Relaxed crystal structures

Ti6C3N2H (C2/m), relaxed in r2SCAN:
{"group": "C2/m", "cell": {"a": 13.125, "b": 3.039, "c": 6.068, "beta": 103.11}, "sites": [["Ti", "4i", 0.1677, 0, 0.0857], ["Ti", "4i", 0.1729, 0, 0.5885], ["Ti", "4i", 0.4987, 0, 0.2332], ["C", "2a", 0, 0, 0], ["C", "4i", 0.3342, 0, 0.6642], ["N", "4i", 0.3342, 0, 0.1687], ["H", "2c", 0, 0, 0.5]]}

Ti4CO5 (C2), relaxed in r2SCAN:
{"group": "C2", "cell": {"a": 9.571, "b": 5.211, "c": 5.614, "beta": 131.26}, "sites": [["Ti", "4c", 0.0929, 0.0225, 0.8953], ["Ti", "4c", 0.409, 0, 0.6263], ["C", "2a", 0, 0.3079, 0], ["O", "2b", 0, 0.2034, 0.5], ["O", "4c", 0.1555, 0.8433, 0.3068], ["O", "4c", 0.3479, 0.1573, 0.1951]]}

Ti6C3N2H (C2/m), relaxed in r2SCAN:
{"group": "C2/m", "cell": {"a": 5.27, "b": 9.116, "c": 5.238, "beta": 109.62}, "sites": [["Ti", "4i", 0.2644, 0, 0.735], ["Ti", "8j", 0.2379, 0.3232, 0.7453], ["H", "2a", 0, 0, 0], ["N", "4g", 0, 0.3329, 0], ["C", "2d", 0, 0.5, 0.5], ["C", "4h", 0, 0.1652, 0.5]]}
